Relaxed surfaces of AlF3 (R-3)

Miller indices refer to the conventional cell with roughly a = 4.9 Å, c = 26.8 Å. A slab's termination, or an adsorbate's site, needn't be the most stable one. Unless it was free, the lattice is the bulk crystal's, which may come from another functional.

A (0001) slab (16 Al and 48 F atoms), relaxed in r2SCAN with the first 32 atoms held:
64
Lattice="4.8585 0 0 0 8.4152 0 0 0 31.9597" pbc="T T F"
F 1.461 0.281 11.663
F 3.884 1.125 11.663
F 1.942 2.801 11.663
F 3.891 4.489 11.663
F 1.455 5.332 11.663
F 4.371 7.009 11.663
Al 2.429 1.403 12.697
Al 0 5.61 12.697
F 2.916 0.004 13.731
F 0.974 1.68 13.731
F 3.397 2.524 13.731
F 0.487 4.211 13.731
F 3.404 5.888 13.731
F 0.968 6.731 13.731
Al 0 2.805 14.72
Al 2.429 7.013 14.72
F 4.307 1.578 15.98
F 1.338 2.94 15.98
F 4.072 3.896 15.98
F 1.877 5.786 15.98
F 3.768 7.148 15.98
F 1.643 8.104 15.98
Al 0 2.805 17.207
Al 2.429 7.013 17.207
F 0.786 1.714 18.434
F 3.52 2.67 18.434
F 0.552 4.032 18.434
F 3.216 5.921 18.434
F 1.091 6.877 18.434
F 2.981 8.239 18.434
Al 0 2.805 19.694
Al 2.429 7.013 19.694
F 4.183 0.36 6.846
F 2.412 4.087 6.792
F 1.353 1.733 7.562
Al 1.962 3.273 8.119
Al 0.151 0.501 8.248
F 0.948 7.667 9.228
F 3.119 2.907 9.356
F 0.987 3.961 9.375
F 3.616 8.4 9.383
F 2.978 5.398 9.505
F 0.473 1.494 9.717
Al 2.443 4.256 10.624
Al 4.854 0.007 10.699
F 1.918 5.612 20.642
F 4.417 1.393 20.743
F 1.452 3.111 20.695
F 3.878 3.928 20.683
F 3.887 7.304 20.662
F 1.491 8.173 20.679
Al 2.428 4.265 21.702
Al 0.038 8.329 21.729
F 2.89 2.818 22.731
F 3.383 5.399 22.703
F 0.504 6.932 22.657
F 3.465 0.251 22.837
F 1.069 4.538 22.799
F 0.966 1.045 22.857
Al 2.467 1.419 23.631
Al 4.757 5.416 23.854
F 4.35 3.975 24.605
F 0.004 6.562 25.029
F 2.449 1.415 25.237

A (01-12) slab (12 Al and 36 F atoms), relaxed in r2SCAN:
48
Lattice="4.8585 0 0 0 9.4459 0 0 0 26.7055" pbc="T T F"
F 0.586 3.834 7.071
F 4.015 6.102 7.827
Al 0.01 4.58 8.436
F 0.369 8.548 8.4
F 3.328 3.542 8.586
F 1.295 5.912 8.752
F 3.707 1.19 9.245
Al 4.772 6.965 9.222
Al 2.41 2.399 9.513
F 0.961 3.381 9.516
F 3.436 8.1 9.803
F 1.349 0.998 9.857
F 4.274 5.437 10.045
Al 4.756 9.359 9.969
F 0.745 7.877 10.607
F 2.951 2.765 11.126
F 4.389 0.483 11.653
F 1.646 4.804 11.996
F 2.976 7.202 12.468
F 0.956 2.324 12.667
Al 2.431 3.319 12.742
F 3.775 4.553 12.924
F 1.464 9.371 13.215
Al 0 0.975 13.353
Al 2.429 5.697 13.353
F 3.394 2.024 13.49
F 1.084 6.842 13.782
Al 2.427 8.076 13.964
F 3.902 9.071 14.038
F 1.882 4.193 14.237
F 3.212 6.591 14.71
F 0.469 1.466 15.053
F 1.907 8.63 15.58
F 4.113 3.518 16.098
Al 0.102 2.036 16.737
F 0.584 5.958 16.66
F 3.51 0.951 16.848
F 1.422 3.295 16.903
F 3.898 8.014 17.189
Al 2.448 8.996 17.193
F 1.152 0.759 17.46
Al 0.087 4.43 17.484
F 3.563 5.483 17.954
F 1.53 7.853 18.12
F 4.49 2.847 18.306
Al 4.848 6.815 18.27
F 0.844 5.293 18.878
F 4.272 7.561 19.634

A (2 -1 -1 12) slab (28 Al and 84 F atoms), relaxed in r2SCAN with the first 44 atoms held:
112
Lattice="8.4152 0 0 2.8051 13.2581 0 0 0 24.8839" pbc="T T F"
F 3.116 3.192 10.425
F 8.28 3.415 10.632
Al 8.415 5.253 10.619
F 2.524 9.822 10.69
F 5.888 9.827 10.694
Al 4.208 1.78 10.789
Al 9.818 8.409 10.789
F 0.135 0.146 10.946
F 5.332 6.992 10.884
F 8.697 6.997 10.889
Al 2.805 11.566 10.959
F 5.299 0.369 11.154
F 2.801 7.349 11.216
F 2.981 0.541 11.313
F 1.227 4.8 11.918
F 4.211 11.25 12.015
F 7.324 4.972 12.078
F 4.072 5.195 12.285
Al 4.208 7.033 12.272
F 6.731 11.603 12.343
F 10.095 11.607 12.347
Al 8.415 3.561 12.442
Al 5.61 10.19 12.442
F 4.489 8.777 12.541
F 9.54 8.772 12.537
Al 4.208 0.088 12.612
F 4.343 1.926 12.599
F 1.091 2.15 12.806
F 7.009 9.13 12.868
F 7.188 2.321 12.966
F 5.434 6.581 13.571
F 3.116 6.752 13.73
F 8.419 13.031 13.668
F 8.28 6.976 13.937
Al 8.415 8.814 13.925
F 3.083 0.13 14
F 8.134 0.125 13.995
Al 4.208 5.341 14.095
Al 9.818 11.97 14.095
F 5.332 10.553 14.19
F 8.697 10.557 14.194
Al 8.415 1.869 14.265
F 8.551 3.707 14.252
F 5.299 3.93 14.459
F 1.04 4.815 6.006
F 6.994 1.764 6.212
F 7.372 12.363 6.388
F 2.77 8.954 6.601
F 2.534 6.233 7.406
F 5.743 6.319 7.442
Al 1.519 4.679 7.564
Al 8.176 11.675 7.615
Al 7.315 2.298 7.718
F 9.76 12.399 7.681
Al 2.896 7.862 7.788
F 8.302 9.96 7.786
F 8.547 3.516 7.923
F 2.971 3.732 7.861
F 5.842 3.359 7.969
F 0.368 1.032 8.067
F 5.731 10.031 8.103
F 4.245 7.797 8.816
F 4.149 1.671 8.983
Al 4.369 3.508 9.015
F 10.105 8.099 9.017
F 6.767 1.274 9.083
Al 5.677 6.628 9.089
F 6.857 7.98 9.108
Al 10.754 13.163 9.101
F 1.157 5.275 9.212
Al 6.954 9.762 9.216
F 7.352 11.63 9.157
F 4.47 5.229 9.314
F 3.556 11.837 9.305
F 7.034 5.509 9.565
F 9.743 11.967 9.99
F 8.422 9.478 10.311
F 5.439 3.047 10.433
F 2.977 4.075 14.451
F 2.799 10.902 14.573
F 9.893 8.413 14.894
F 1.381 1.613 15.319
F 3.945 1.892 15.57
F 7.664 8.542 15.578
F 7.258 1.847 15.672
F 3.868 8.749 15.727
Al 4.266 10.618 15.668
Al 2.738 0.494 15.795
F 1.649 5.848 15.801
Al 8.882 7.216 15.782
F 4.363 12.4 15.776
Al 4.046 3.614 15.869
F 4.266 5.451 15.901
F 9.53 12.281 15.867
F 6.975 12.583 16.067
F 8.047 6.089 16.817
F 5.489 10.349 16.781
F 2.573 3.762 16.915
F 5.444 3.39 17.023
F 8.283 3.606 16.961
F 2.918 10.42 17.098
Al 8.324 12.517 17.096
Al 1.1 4.824 17.166
F 9.875 7.981 17.203
Al 6.897 2.443 17.32
Al 3.044 8.705 17.269
F 2.672 0.802 17.442
F 5.881 0.889 17.478
F 8.451 11.426 18.283
F 3.849 8.017 18.496
F 1.421 5.358 18.672
F 7.375 2.307 18.878

A (10-14) slab (12 Al and 36 F atoms), relaxed in r2SCAN:
48
Lattice="4.8585 0 0 0 10.6222 0 0 0 26.6477" pbc="T T F"
F 1.288 2.917 7.521
F 0.839 0.381 8.137
Al 0.381 2.125 8.635
F 4.103 5.938 8.576
F 3.761 1.153 9.093
F 4.504 3.579 9.347
F 4.148 8.964 9.437
Al 0.127 10.539 9.715
Al 0.01 5.262 9.862
F 0.981 1.49 10.193
F 1.41 9.399 10.298
F 1.572 4.628 10.474
F 0.567 6.879 10.484
Al 0.02 8.461 11.062
F 3.912 5.067 11.338
F 4.354 10.198 11.393
F 3.034 2.642 11.662
F 3.39 7.808 11.811
Al 2.44 4.347 12.035
F 0.966 8.273 12.578
F 1.088 3.332 12.739
F 1.917 5.911 12.702
F 1.681 0.601 13.002
Al 2.429 2.222 13.324
Al 2.429 7.533 13.324
F 3.178 3.843 13.646
F 3.771 1.112 13.909
F 2.941 9.156 13.946
F 3.893 6.793 14.07
Al 2.418 0.097 14.613
F 1.469 7.258 14.837
F 1.824 1.803 14.986
F 0.504 4.869 15.255
F 0.947 10 15.31
Al 4.839 6.606 15.585
F 4.292 8.188 16.164
F 3.286 10.439 16.173
F 3.449 5.667 16.349
F 3.877 2.955 16.454
Al 4.848 9.805 16.785
Al 4.732 4.528 16.933
F 0.711 6.102 17.21
F 0.354 0.865 17.301
F 1.097 3.292 17.554
Al 4.478 2.319 18.013
F 0.755 9.129 18.072
F 4.019 4.064 18.511
F 3.571 1.527 19.127

A (0001) slab (16 Al and 48 F atoms), relaxed in r2SCAN:
64
Lattice="4.8585 0 0 0 8.4152 0 0 0 31.9597" pbc="T T F"
F 3.241 2.623 7.152
F 4.048 5.213 7.596
F 0.819 1.283 8.382
Al 2.278 2.236 8.412
F 1.36 3.881 8.36
F 0.552 7.119 8.46
F 3.31 0.596 8.637
Al 0.377 5.289 8.737
Al 4.847 0.082 9.479
F 4.189 4.698 10.132
F 2.24 2.499 10.174
F 1.377 5.705 10.254
F 1.571 0.118 10.5
F 4.163 7.172 10.54
F 4.212 1.216 10.733
Al 0.004 5.75 11.436
Al 2.564 1.286 11.473
F 0.745 4.548 12.614
F 1.152 1.359 12.682
F 3.113 2.546 12.698
F 3.525 5.568 12.654
F 0.62 6.862 12.746
F 3.165 0.194 12.796
Al 0.004 5.606 13.938
Al 2.435 1.402 13.976
F 1.472 2.553 14.943
F 4.375 4.189 14.908
F 3.874 6.71 14.948
F 1.907 0.004 14.972
F 3.895 1.671 14.973
F 1.46 5.867 14.951
Al 0.011 2.81 15.98
Al 2.419 7.008 15.979
F 0.522 1.399 16.987
F 3.414 3.107 17.011
F 0.969 3.951 17.008
F 0.958 7.264 17.017
F 3.393 8.147 16.987
F 2.913 5.629 17.052
Al 4.853 0 17.984
Al 2.426 4.211 18.021
F 4.123 1.208 19.163
F 1.809 2.956 19.214
F 1.278 0.044 19.278
F 3.763 4.249 19.306
F 1.685 5.27 19.345
F 4.175 7.272 19.262
Al 4.724 0.116 20.487
Al 2.425 4.068 20.523
F 3.076 0.187 21.226
F 3.125 2.645 21.419
F 0.858 1.285 21.46
F 1.052 4.113 21.706
F 3.099 5.119 21.828
F 0.19 7.318 21.785
Al 2.441 1.32 22.48
Al 2.052 4.528 23.223
F 3.978 0.806 23.323
F 1.877 2.699 23.499
Al 0.151 7.581 23.548
F 1.61 0.12 23.578
F 1.069 5.937 23.599
F 3.24 4.605 24.363
F 4.047 7.195 24.808

A (2-1-16) slab (20 Al and 60 F atoms), relaxed in r2SCAN with the first 32 atoms held:
80
Lattice="8.4152 0 0 2.8051 10.2451 0 0 0 24.3621" pbc="T T F"
Al 4.208 3.342 10.168
Al 2.805 8.056 10.388
F 4.489 4.905 10.986
F 9.54 4.902 10.98
F 2.94 9.799 10.969
F 8.104 9.944 11.237
Al 4.208 1.152 11.348
F 5.434 2.494 11.252
Al 5.61 6.275 11.348
F 4.211 7.416 11.286
F 7.009 5.133 11.409
F 5.786 10.055 11.444
F 3.116 2.605 11.458
F 8.28 2.75 11.726
F 6.731 7.644 11.71
F 10.095 7.647 11.715
Al 8.415 4.494 12.307
Al 7.013 9.208 12.527
F 4.343 0.706 13.108
F 5.332 6.054 13.119
F 8.697 6.057 13.125
F 1.091 0.851 13.376
F 1.227 3.646 13.39
F 8.419 8.568 13.425
Al 8.415 2.304 13.487
F 2.801 6.285 13.548
Al 9.818 7.427 13.487
F 7.188 0.962 13.583
F 7.324 3.757 13.597
F 2.524 8.796 13.848
F 4.072 3.902 13.865
F 5.888 8.799 13.854
F 4.876 3.886 5.984
F 5.956 10.241 6.765
F 7.902 7.997 6.937
F 7.246 2.843 7.086
Al 5.952 4.015 7.178
F 5.52 7.348 7.324
F 5.765 0.422 7.427
F 6.959 5.364 7.372
Al 7.315 9.597 7.415
F 8.466 0.629 7.5
F 1.553 5.195 7.476
Al 6.917 7.04 8.212
Al 8.352 2.216 8.317
F 5.351 3.725 8.778
F 6.986 8.763 8.938
F 8.59 3.768 8.992
Al 9.804 5.206 9.141
F 8.394 6.424 9.108
F 3.936 8.802 9.109
Al 2.873 10.215 9.216
F 1.227 1.419 9.288
F 2.811 3.983 9.302
F 10.029 8.92 9.261
F 7.285 1.379 9.424
F 4.084 1.59 9.578
F 5.93 6.438 9.611
F 2.535 6.52 9.572
Al 4.225 5.649 14.485
Al 8.42 0.129 14.674
F 8.57 1.881 15.234
F 4.511 7.204 15.264
F 9.551 7.223 15.296
F 7.017 7.347 15.53
F 5.428 2 15.633
Al 4.216 3.352 15.57
F 5.458 4.675 15.569
F 4.163 9.719 15.586
Al 5.609 8.617 15.659
F 6.919 9.992 15.725
F 3.184 4.939 15.764
F 9.866 10.174 15.841
F 3.057 2.391 16.243
Al 5.497 0.408 16.565
Al 8.361 7.259 16.588
F 8.494 8.828 17.235
F 5.651 8.422 17.314
F 8.507 5.994 17.585
F 5.499 1.065 18.058

A (2-1-16) slab (20 Al and 60 F atoms), relaxed in r2SCAN with the first 26 atoms held:
80
Lattice="8.4152 0 0 2.8051 10.2451 0 0 0 24.3935" pbc="T T F"
F 1.578 4.295 10.154
F 2.524 1.884 10.42
F 5.888 1.887 10.425
F 6.877 7.235 10.437
Al 7.013 8.979 11.017
Al 2.805 3.448 11.237
F 1.125 0.294 11.829
F 4.489 0.297 11.835
F 2.94 5.191 11.818
F 4.211 2.808 12.135
F 8.104 5.336 12.086
F 8.239 8.131 12.101
Al 5.61 1.667 12.197
Al 7.013 6.789 12.197
F 7.009 0.525 12.258
F 5.786 5.447 12.293
F 5.921 8.242 12.307
F 1.68 3.039 12.564
F 6.731 3.036 12.559
F 2.67 8.387 12.575
Al 2.805 10.131 13.156
Al 7.013 4.6 13.376
F 5.332 1.446 13.968
F 8.697 1.449 13.974
F 7.148 6.343 13.957
F 4.032 9.283 14.239
F 3.281 1.79 5.89
F 6.215 5.033 6.679
Al 3.636 1.177 7.347
F 7.355 2.57 7.256
F 7.309 9.923 7.272
Al 7.431 4.357 7.52
F 9.013 4.745 7.5
F 4.491 8.287 7.712
F 10.257 8.379 7.724
F 7.869 7.513 7.771
Al 8.638 8.94 8.075
F 6.673 0.354 8.215
F 4.87 2.071 8.182
F 2.194 0.895 8.264
F 3.003 6.009 8.264
Al 3.26 7.767 8.702
Al 6.731 2.002 8.858
F 6.869 3.805 9.127
F 8.398 1.613 9.62
F 3.214 9.388 9.618
F 8.198 9.308 9.746
F 3.894 4.13 9.948
Al 1.426 0.522 9.999
Al 2.841 5.655 10.035
F 10.245 7.125 9.954
F 4.153 6.917 10.081
F 5.664 9.661 10.113
F 8.361 3.917 14.28
F 9.872 6.662 14.312
Al 1.379 2.811 14.395
F 3.78 6.453 14.439
Al 2.769 7.923 14.359
F 10.131 9.448 14.446
F 5.827 4.27 14.647
F 2.823 1.72 14.774
F 2.396 4.19 14.776
F 7.156 9.773 15.266
Al 4.489 1.331 15.536
Al 2.35 5.811 15.692
F 9.027 2.438 16.13
F 2.607 7.57 16.13
F 6.35 1.262 16.212
F 4.547 2.979 16.179
Al 5.388 4.638 16.318
F 6.156 6.065 16.623
F 3.769 5.2 16.67
F 9.534 5.292 16.681
F 5.012 8.833 16.893
Al 6.594 9.221 16.874
Al 7.585 2.156 17.046
F 3.866 0.763 17.138
F 6.717 3.655 17.122
F 7.811 8.545 17.714
F 7.939 1.543 18.504

A (01-12) slab (12 Al and 36 F atoms), relaxed in r2SCAN:
48
Lattice="4.8585 0 0 0 9.4459 0 0 0 25.2412" pbc="T T F"
F 1.87 4.264 7.032
F 4.15 8.492 7.309
F 0.587 1.547 7.797
F 3.449 6.094 7.892
Al 4.781 7.104 8.297
F 1.325 8.286 8.32
Al 2.431 4.681 8.541
Al 0.023 0.083 8.649
F 3.948 3.7 8.566
F 0.967 5.837 8.786
F 3.54 1.196 9.082
Al 0.04 2.448 9.344
F 1.518 3.404 9.455
F 4.223 8.086 9.633
F 0.803 0.915 10.038
F 2.943 5.317 10.229
F 4.36 2.919 10.984
F 1.649 7.353 11.203
F 2.984 0.287 11.826
F 0.971 4.797 11.853
Al 2.438 5.813 11.867
F 3.77 7.065 12.131
F 1.452 2.4 12.575
Al 0 3.473 12.621
Al 2.429 8.196 12.621
F 3.406 4.547 12.666
F 1.088 9.328 13.11
Al 2.421 1.134 13.374
F 3.888 2.15 13.388
F 1.874 6.66 13.415
F 3.21 9.04 14.038
F 0.498 4.028 14.257
F 1.915 1.63 15.013
F 4.055 6.032 15.203
F 0.636 8.307 15.608
F 3.341 3.543 15.786
Al 4.819 4.499 15.897
F 1.319 5.751 16.16
F 3.891 1.11 16.455
Al 4.835 6.864 16.592
Al 2.427 2.266 16.7
F 0.911 3.247 16.676
F 3.533 8.107 16.921
Al 0.077 9.289 16.945
F 1.409 0.853 17.349
F 4.272 5.4 17.444
F 0.709 7.901 17.932
F 2.988 2.683 18.21

A (11-26) slab (20 Al and 60 F atoms), relaxed in r2SCAN with the first 32 atoms held:
80
Lattice="8.4152 0 0 2.8051 10.2451 0 0 0 24.5453" pbc="T T F"
Al 2.805 3.333 10.373
Al 4.208 8.456 10.373
F 2.94 1.618 10.969
F 8.104 1.474 11.237
F 3.93 6.855 11.164
F 7.294 6.852 11.169
F 2.809 9.135 11.292
Al 9.818 10.237 11.332
F 5.786 1.362 11.444
F 4.032 4.152 11.441
F 1.714 4.041 11.647
Al 2.805 5.523 11.552
F 9.814 6.624 11.593
F 5.329 8.907 11.715
F 8.693 8.904 11.721
F 6.877 3.896 11.915
Al 7.013 2.181 12.512
Al 8.415 7.304 12.512
F 7.148 0.466 13.108
F 3.086 5.7 13.308
F 8.137 5.703 13.302
F 3.896 0.322 13.376
F 7.016 7.983 13.431
Al 5.61 9.085 13.471
F 1.578 0.21 13.583
F 8.239 3 13.58
Al 7.013 4.371 13.691
F 5.606 5.472 13.731
F 5.921 2.889 13.786
F 4.485 7.752 13.86
F 9.536 7.755 13.854
F 2.67 2.744 14.054
F 7.465 1.422 5.764
F 3.737 8.169 6.397
F 7.969 3.785 6.863
Al 6.817 2.31 6.973
F 5.662 3.658 7.081
F 10.101 6.333 7.238
F 9.621 8.973 7.304
Al 2.498 7.744 7.362
F 2.757 0.817 7.494
F 5.689 0.949 7.486
F 6.747 6.199 7.616
Al 6.968 4.484 8.156
Al 8.414 9.708 8.402
F 7.091 2.72 8.72
F 8.028 8.036 8.906
F 3.04 7.981 9.02
Al 2.791 1.145 9.128
F 3.915 2.655 9.123
F 8.205 5.321 9.22
F 4.25 0 9.342
F 1.578 2.53 9.296
Al 6.962 6.642 9.404
F 5.567 7.733 9.45
F 5.909 5.131 9.497
F 4.466 10.039 9.604
F 9.633 10.071 9.583
F 2.662 5.065 9.783
Al 2.801 1.053 14.633
Al 4.282 6.157 14.742
F 5.758 9.576 15.242
F 10.988 9.495 15.324
F 3.904 4.536 15.412
F 7.238 4.546 15.47
F 2.785 6.866 15.604
Al 9.889 7.983 15.563
F 8.656 9.433 15.645
F 4.034 1.81 15.728
F 1.349 4.36 15.732
F 1.678 1.698 15.895
Al 2.836 3.214 15.922
F 5.344 6.598 15.975
F 8.71 6.762 16.151
Al 7.141 0.015 16.498
Al 8.457 5.077 16.558
F 7.17 1.534 17.038
F 10.099 8.725 17.338
F 2.853 3.459 17.563
F 8.189 4.866 18.135
